Relaxed point defects in Co7Pt3 (C2/m)

Each is one defect in a periodic cell, named by the atoms that it adds and removes. Nearby atoms may have rearranged, and its site needn't be the most stable one. Unless it was free, the lattice is the bulk crystal's, which may come from another functional.

One Co vacancy (Co41Pt18, net moment 88.5 μB), relaxed in r2SCAN:
59
Lattice="5.5428 -5.5428 5.0187 11.0855 0 10.0374 -2.197 0 10.1612" pbc="T T T"
Co -0.002 0 0.014
Pt -0.495 0 2.544
Pt 3.02 -1.793 4.458
Co 5.526 -1.86 5.023
Co -1.091 0 5.064
Pt 1.382 0 5.608
Co 4.062 -3.672 5.998
Co 4.035 0 6.02
Co 6.512 -3.68 6.516
Co 6.534 0 6.543
Co 2.447 -1.837 7.09
Pt 4.996 -1.837 7.564
Co 7.545 -1.876 8.021
Co 0.869 0 8.108
Co 3.452 -3.692 8.573
Co 3.459 0 8.595
Co 5.908 -3.689 9.11
Co 5.941 0 9.1
Pt 8.562 -3.75 9.477
Pt 8.582 0 9.511
Pt 1.934 -1.837 9.581
Co 11.069 -3.682 10.042
Co 4.443 -1.84 10.099
Pt 6.949 -1.858 10.612
Pt 0.286 0 10.782
Co 9.604 -1.871 11.016
Co 2.953 -3.684 11.101
Co 2.935 0 11.12
Co 12.055 -1.863 11.535
Co 5.429 -3.691 11.629
Co 5.443 0 11.606
Co 7.99 -3.706 12.108
Co 8.031 0 12.115
Co 1.363 -1.88 12.166
Pt 10.538 -3.705 12.583
Pt 3.901 -1.85 12.644
Co 13.088 -3.667 13.04
Co 6.451 -1.834 13.098
Co 8.994 -1.851 13.592
Co 2.357 0 13.641
Co 2.349 -3.693 13.674
Co 11.45 -1.854 14.129
Co 4.822 -3.716 14.183
Co 4.819 0 14.167
Pt 7.477 -3.706 14.599
Pt 7.496 0 14.606
Co 9.985 -3.703 15.118
Pt 12.492 -3.685 15.631
Pt 5.83 -1.844 15.689
Co 8.496 -1.858 16.12
Co 10.972 -1.851 16.647
Co 6.906 -3.663 17.185
Co 6.868 0 17.195
Pt 9.414 0 17.649
Pt 9.444 -3.693 17.663
Co 11.994 -3.709 18.117
Co 7.891 -1.85 18.693
Co 10.364 -1.827 19.202
Pt 11.373 -3.699 20.707

One Pt vacancy (Co42Pt17, net moment 89.9 μB), relaxed in r2SCAN:
59
Lattice="5.5428 -5.5428 5.0187 11.0855 0 10.0374 -2.197 0 10.1612" pbc="T T T"
Co 2.016 0 2.911
Pt 3.046 -1.839 4.486
Pt 1.39 0 5.576
Co 4.066 -3.692 6.027
Co 4.062 0 6.026
Co 6.576 -3.755 6.515
Co 6.544 0 6.526
Co 2.436 -1.831 7.106
Pt 5 -1.852 7.553
Co 7.549 -1.84 8.021
Co 0.869 0 8.082
Co 3.423 -3.664 8.605
Co 3.455 0 8.595
Co 5.912 -3.693 9.098
Co 5.934 0 9.091
Pt 8.589 -3.703 9.505
Pt 8.627 0 9.528
Pt 1.881 -1.751 9.621
Co 4.436 -1.841 10.099
Co -2.09 0 10.189
Pt 6.946 -1.847 10.62
Co 9.608 -1.85 11.045
Co 2.951 -3.679 11.093
Co 2.946 0 11.137
Co 12.118 -1.788 11.534
Co 5.423 -3.697 11.599
Co 5.428 0 11.62
Co 7.979 -3.712 12.124
Co 1.323 -1.765 12.143
Co 7.977 0 12.125
Pt 10.543 -3.691 12.572
Pt 10.53 0 12.582
Pt 3.9 -1.861 12.651
Co 13.092 -3.702 13.04
Co 6.446 -1.868 13.113
Co 8.966 -1.879 13.624
Co 2.35 -3.683 13.65
Co 2.36 0 13.658
Co 11.455 -1.849 14.117
Co 4.843 -3.752 14.208
Co 4.83 0 14.187
Pt 7.424 -3.792 14.64
Pt 7.475 0 14.607
Co 9.978 -3.702 15.117
Co 9.97 0 15.121
Co 3.353 -1.848 15.181
Pt 12.488 -3.695 15.639
Pt 5.846 -1.882 15.7
Co 8.494 -1.864 16.111
Co 10.965 -1.846 16.618
Co 6.866 -3.778 17.161
Co 6.871 0 17.188
Pt 9.442 -3.682 17.67
Pt 9.417 0 17.657
Co 11.989 -3.674 18.132
Co 7.893 -1.86 18.669
Co 10.385 -1.791 19.227
Co 8.895 -3.695 20.2
Pt 11.389 -3.66 20.718
